Relaxed structures: R3m MoS2(0001) on Fd-3m Si(110)

12 cells of MoS2(0001) on 5 of Si(110), with [2-1-10] along [1-11]; the film is strained by +0.7% and −1.3% in the plane and +0.6% along its normal. The learned potential PET-MAD placed the film on the substrate, for up to three pairs of terminations. DFT then relaxed up to 6 Å on each side of the interface, with the rest of the substrate held and the rest of the film rigid, and the same atoms of each slab alone.

The interface (10 H, 48 Mo, 96 S and 120 Si atoms), relaxed in r2SCAN+rVV10:
274
Lattice="-7.6806 5.431 0 -3.8403 -10.862 0 0 0 60.48" pbc="T T F"
H -3.832 -8.639 7.206
H -9.589 -6.282 7.206
H -5.749 -6.282 7.206
H -7.672 -3.208 7.206
H -3.832 -3.208 7.206
H -9.589 -0.851 7.206
H -5.749 -0.851 7.206
H -1.909 -0.851 7.206
H -7.672 2.223 7.206
H -3.832 2.223 7.206
Si -3.832 -9.507 8.423
Si -9.593 -5.411 8.422
Si -5.753 -5.411 8.422
Si -1.913 -5.411 8.422
Si -7.672 -4.076 8.423
Si -3.832 -4.076 8.423
Si -5.753 0.02 8.422
Si -1.913 0.02 8.422
Si -7.672 1.355 8.423
Si -3.832 1.355 8.423
Si -7.675 -8.139 10.322
Si -3.834 -8.139 10.322
Si -9.594 -6.785 10.321
Si -5.754 -6.785 10.321
Si -7.675 -2.708 10.322
Si -3.834 -2.708 10.322
Si -9.594 -1.354 10.321
Si -5.754 -1.354 10.321
Si -1.913 -1.354 10.321
Si -7.675 2.723 10.322
Si -3.836 -9.503 12.235
Si -9.598 -5.427 12.236
Si -5.758 -5.427 12.236
Si -1.918 -5.427 12.236
Si -7.677 -4.072 12.235
Si -3.836 -4.072 12.235
Si -5.758 0.004 12.236
Si -1.918 0.004 12.236
Si -7.677 1.359 12.235
Si -3.836 1.359 12.235
Si -3.84 -8.147 14.149
Si -5.76 -6.789 14.149
Si -7.681 -2.716 14.149
Si -3.84 -2.716 14.149
Si -9.601 -1.358 14.149
Si -5.76 -1.358 14.149
Si -1.92 -1.358 14.149
Si -7.681 2.716 14.149
Si -3.84 2.716 14.149
Si -5.76 4.073 14.149
Si -3.84 -9.504 16.07
Si -9.601 -5.431 16.07
Si -5.76 -5.431 16.07
Si -1.92 -5.431 16.07
Si -7.681 -4.073 16.07
Si -3.84 -4.073 16.07
Si -5.76 0 16.07
Si -1.92 0 16.07
Si -7.681 1.358 16.07
Si -3.84 1.358 16.07
Si -3.84 -8.147 17.99
Si -5.76 -6.789 17.99
Si -7.681 -2.716 17.99
Si -3.84 -2.716 17.99
Si -9.601 -1.358 17.99
Si -5.76 -1.358 17.99
Si -1.92 -1.358 17.99
Si -7.681 2.716 17.99
Si -3.84 2.715 17.99
Si -5.76 4.073 17.99
Si -3.84 -9.504 19.91
Si -9.601 -5.431 19.91
Si -5.76 -5.431 19.91
Si -1.92 -5.431 19.91
Si -7.681 -4.073 19.91
Si -3.84 -4.073 19.91
Si -5.76 0 19.91
Si -1.92 0 19.91
Si -7.681 1.358 19.91
Si -3.84 1.358 19.91
Si -3.84 -8.147 21.83
Si -5.76 -6.789 21.83
Si -7.681 -2.716 21.83
Si -3.84 -2.716 21.83
Si -9.601 -1.358 21.83
Si -5.76 -1.358 21.83
Si -1.92 -1.358 21.83
Si -7.681 2.716 21.83
Si -3.84 2.715 21.83
Si -5.76 4.073 21.83
Si -3.84 -9.504 23.75
Si -9.601 -5.431 23.75
Si -5.76 -5.431 23.75
Si -1.92 -5.431 23.75
Si -7.681 -4.073 23.75
Si -3.84 -4.073 23.75
Si -5.76 0 23.75
Si -1.92 0 23.75
Si -7.681 1.358 23.75
Si -3.84 1.358 23.75
Si -3.86 -8.161 25.697
Si -5.772 -6.784 25.684
Si -7.698 -2.706 25.656
Si -3.868 -2.698 25.652
Si -9.612 -1.361 25.666
Si -1.931 -1.37 25.693
Si -5.787 -1.339 25.672
Si -7.684 2.723 25.7
Si -3.832 2.702 25.671
Si -5.754 4.053 25.664
Si -3.823 -4.075 27.535
Si -3.883 -9.598 27.604
Si -9.62 -5.434 27.579
Si -5.769 -5.385 27.589
Si -7.712 -4.077 27.582
Si -9.592 0.007 27.567
Si -5.787 0.002 27.603
Si -7.686 1.371 27.647
Si -3.862 1.352 27.584
Si -1.988 -0.05 27.669
Si -3.823 -7.824 29.059
Si -7.774 -2.308 29.055
Si -5.883 -6.943 29.302
Si -5.67 3.853 29.265
Si -4.029 -2.911 29.529
Si -2.144 -1.587 29.493
Si -5.759 -1.329 29.519
Si -7.711 2.848 29.546
Si -9.66 -1.113 29.629
Si -3.852 2.475 29.631
S -8.511 -6.946 32.045
S -5.643 -5.628 32.011
S -11.053 -5.141 32.03
S -2.774 -4.275 32.004
S -8.194 -3.801 32.04
S -2.425 -1.083 31.976
S -5.001 0.677 32.004
S -7.568 2.474 31.99
S -5.924 -8.789 32.054
S -3.064 -7.46 32.097
S -5.337 -2.44 32.094
S -7.849 -0.656 32.088
Mo -0.603 -1.242 33.548
Mo -6.684 -7.129 33.6
Mo -3.824 -5.768 33.585
Mo -9.264 -5.307 33.622
Mo -6.383 -3.967 33.623
Mo -3.493 -2.61 33.596
Mo -8.927 -2.149 33.636
Mo -3.187 0.582 33.579
Mo -8.636 1.002 33.607
Mo -5.725 2.364 33.555
Mo -4.132 -8.954 33.657
Mo -6.044 -0.776 33.675
S -8.521 -6.999 35.146
S -2.414 -1.093 35.11
S -7.548 2.525 35.109
S -5.972 -8.8 35.173
S -3.08 -7.42 35.186
S -5.629 -5.634 35.163
S -11.082 -5.21 35.17
S -2.764 -4.268 35.158
S -8.189 -3.821 35.184
S -5.295 -2.471 35.188
S -7.884 -0.63 35.202
S -4.971 0.747 35.168
S -4.916 -7.305 38.26
S -7.476 -5.495 38.26
S -4.596 -4.137 38.26
S -10.036 -3.685 38.26
S -1.715 -2.78 38.26
S -7.156 -2.327 38.26
S -4.276 -0.969 38.26
S -9.716 -0.517 38.26
S -1.395 0.388 38.26
S -6.836 0.841 38.26
S -3.955 2.199 38.26
S -6.516 4.009 38.26
Mo -5.979 -8.811 39.817
Mo -3.099 -7.453 39.817
Mo -8.539 -7.001 39.817
Mo -5.659 -5.643 39.817
Mo -11.099 -5.19 39.817
Mo -2.779 -4.285 39.817
Mo -8.219 -3.832 39.817
Mo -5.339 -2.475 39.817
Mo -2.459 -1.117 39.817
Mo -7.899 -0.664 39.817
Mo -5.019 0.693 39.817
Mo -7.579 2.504 39.817
S -4.914 -7.306 41.374
S -7.475 -5.496 41.374
S -4.594 -4.138 41.374
S -10.035 -3.685 41.374
S -1.714 -2.78 41.374
S -7.155 -2.328 41.374
S -4.274 -0.97 41.374
S -9.715 -0.517 41.374
S -1.394 0.388 41.374
S -6.835 0.84 41.374
S -3.954 2.198 41.374
S -6.515 4.009 41.374
S -4.169 -8.965 44.498
S -6.729 -7.155 44.498
S -3.849 -5.797 44.498
S -9.289 -5.344 44.498
S -6.409 -3.987 44.498
S -3.529 -2.629 44.498
S -8.969 -2.176 44.498
S -0.649 -1.271 44.498
S -6.089 -0.818 44.498
S -3.209 0.539 44.498
S -8.649 0.992 44.498
S -5.769 2.35 44.498
Mo -4.912 -7.302 46.055
Mo -7.472 -5.492 46.055
Mo -4.592 -4.134 46.055
Mo -10.033 -3.682 46.055
Mo -1.712 -2.776 46.055
Mo -7.152 -2.324 46.055
Mo -4.272 -0.966 46.055
Mo -9.712 -0.513 46.055
Mo -1.392 0.392 46.055
Mo -6.832 0.844 46.055
Mo -3.952 2.202 46.055
Mo -6.512 4.012 46.055
S -4.168 -8.966 47.612
S -6.728 -7.155 47.612
S -3.848 -5.797 47.612
S -9.288 -5.345 47.612
S -6.408 -3.987 47.612
S -3.528 -2.629 47.612
S -8.968 -2.177 47.612
S -0.647 -1.272 47.612
S -6.088 -0.819 47.612
S -3.208 0.539 47.612
S -8.648 0.991 47.612
S -5.768 2.349 47.612
S -6 -8.821 50.647
S -3.12 -7.463 50.647
S -8.561 -7.01 50.647
S -5.681 -5.653 50.647
S -11.121 -5.2 50.647
S -2.8 -4.295 50.647
S -8.241 -3.842 50.647
S -5.36 -2.484 50.647
S -2.48 -1.127 50.647
S -7.921 -0.674 50.647
S -5.04 0.684 50.647
S -7.601 2.494 50.647
Mo -4.183 -8.969 52.202
Mo -6.743 -7.159 52.202
Mo -3.863 -5.801 52.202
Mo -9.304 -5.349 52.202
Mo -6.423 -3.991 52.202
Mo -3.543 -2.633 52.202
Mo -8.984 -2.181 52.202
Mo -0.663 -1.275 52.202
Mo -6.103 -0.823 52.202
Mo -3.223 0.535 52.202
Mo -8.664 0.988 52.202
Mo -5.783 2.345 52.202
S -5.999 -8.822 53.759
S -3.119 -7.465 53.759
S -8.559 -7.012 53.759
S -5.679 -5.654 53.759
S -11.119 -5.202 53.759
S -2.799 -4.296 53.759
S -8.239 -3.844 53.759
S -5.359 -2.486 53.759
S -2.479 -1.128 53.759
S -7.919 -0.676 53.759
S -5.039 0.682 53.759
S -7.599 2.492 53.759

The strained slab of R3m MoS2(0001) alone (48 Mo and 96 S atoms), relaxed in r2SCAN+rVV10:
144
Lattice="-7.6806 5.431 0 -3.8403 -10.862 0 0 0 35.84" pbc="T T F"
S -3.897 -10.482 7.092
S -6.458 -8.672 7.092
S -3.578 -7.315 7.092
S -9.018 -6.862 7.092
S -6.137 -5.504 7.092
S -3.258 -4.146 7.091
S -8.698 -3.694 7.092
S -5.818 -2.336 7.092
S -2.937 -0.978 7.092
S -8.378 -0.526 7.092
S -5.497 0.832 7.092
S -8.058 2.643 7.092
Mo -4.642 -8.819 8.649
Mo -7.202 -7.009 8.649
Mo -4.322 -5.651 8.649
Mo -9.762 -5.199 8.649
Mo -6.882 -3.841 8.649
Mo -4.002 -2.483 8.649
Mo -9.442 -2.031 8.649
Mo -1.122 -1.125 8.649
Mo -6.562 -0.673 8.649
Mo -3.682 0.685 8.648
Mo -9.122 1.138 8.648
Mo -6.242 2.495 8.649
S -3.899 -10.48 10.203
S -6.46 -8.67 10.204
S -3.579 -7.313 10.204
S -9.02 -6.861 10.204
S -6.139 -5.502 10.204
S -3.259 -4.145 10.204
S -8.7 -3.692 10.204
S -5.82 -2.334 10.204
S -2.939 -0.976 10.204
S -8.38 -0.524 10.204
S -5.499 0.833 10.204
S -8.059 2.644 10.204
S -5.398 -7.167 13.249
S -2.518 -5.809 13.249
S -7.958 -5.357 13.249
S -5.078 -3.999 13.249
S -10.519 -3.546 13.249
S -2.198 -2.641 13.249
S -7.638 -2.188 13.249
S -4.758 -0.831 13.249
S -1.878 0.527 13.249
S -7.319 0.98 13.249
S -4.438 2.337 13.249
S -6.998 4.148 13.249
Mo -3.901 -10.483 14.807
Mo -6.462 -8.672 14.807
Mo -3.581 -7.314 14.807
Mo -9.022 -6.862 14.807
Mo -6.142 -5.504 14.807
Mo -3.261 -4.146 14.807
Mo -8.702 -3.694 14.807
Mo -5.822 -2.336 14.807
Mo -2.941 -0.978 14.807
Mo -8.382 -0.526 14.807
Mo -5.502 0.832 14.807
Mo -8.062 2.642 14.807
S -5.397 -7.167 16.364
S -2.517 -5.81 16.364
S -7.957 -5.357 16.364
S -5.077 -3.999 16.364
S -10.518 -3.547 16.364
S -2.197 -2.642 16.364
S -7.637 -2.189 16.364
S -4.757 -0.831 16.364
S -1.877 0.526 16.364
S -7.317 0.979 16.364
S -4.437 2.337 16.364
S -6.997 4.147 16.364
S -4.652 -8.826 19.487
S -7.212 -7.016 19.487
S -4.332 -5.658 19.487
S -9.772 -5.206 19.487
S -6.892 -3.848 19.487
S -4.011 -2.49 19.487
S -9.452 -2.038 19.487
S -1.131 -1.132 19.487
S -6.572 -0.68 19.487
S -3.692 0.678 19.487
S -9.132 1.131 19.487
S -6.252 2.488 19.487
Mo -5.395 -7.164 21.044
Mo -2.515 -5.806 21.044
Mo -7.955 -5.353 21.044
Mo -5.075 -3.996 21.044
Mo -10.515 -3.543 21.044
Mo -2.195 -2.638 21.044
Mo -7.635 -2.185 21.044
Mo -4.755 -0.828 21.044
Mo -1.875 0.53 21.044
Mo -7.315 0.983 21.044
Mo -4.435 2.341 21.044
Mo -6.995 4.151 21.044
S -4.651 -8.827 22.601
S -7.211 -7.017 22.601
S -4.33 -5.659 22.601
S -9.771 -5.206 22.601
S -6.891 -3.849 22.601
S -4.01 -2.491 22.601
S -9.451 -2.038 22.601
S -1.13 -1.133 22.601
S -6.571 -0.68 22.601
S -3.69 0.677 22.601
S -9.131 1.13 22.601
S -6.251 2.488 22.601
S -3.923 -10.492 25.636
S -6.483 -8.682 25.636
S -3.603 -7.324 25.636
S -9.043 -6.872 25.636
S -6.163 -5.514 25.636
S -3.283 -4.156 25.636
S -8.723 -3.704 25.636
S -5.843 -2.346 25.636
S -2.963 -0.988 25.636
S -8.403 -0.536 25.636
S -5.523 0.822 25.636
S -8.083 2.633 25.636
Mo -4.666 -8.831 27.191
Mo -7.226 -7.02 27.191
Mo -4.346 -5.662 27.191
Mo -9.786 -5.21 27.191
Mo -6.906 -3.852 27.191
Mo -4.026 -2.495 27.191
Mo -9.466 -2.042 27.191
Mo -1.146 -1.137 27.191
Mo -6.586 -0.684 27.191
Mo -3.706 0.674 27.191
Mo -9.146 1.126 27.191
Mo -6.266 2.484 27.191
S -3.922 -10.494 28.748
S -6.482 -8.684 28.748
S -3.602 -7.326 28.748
S -9.042 -6.873 28.748
S -6.162 -5.516 28.748
S -3.282 -4.158 28.748
S -8.722 -3.705 28.748
S -5.842 -2.348 28.748
S -2.962 -0.99 28.748
S -8.402 -0.537 28.748
S -5.522 0.82 28.748
S -8.082 2.631 28.748
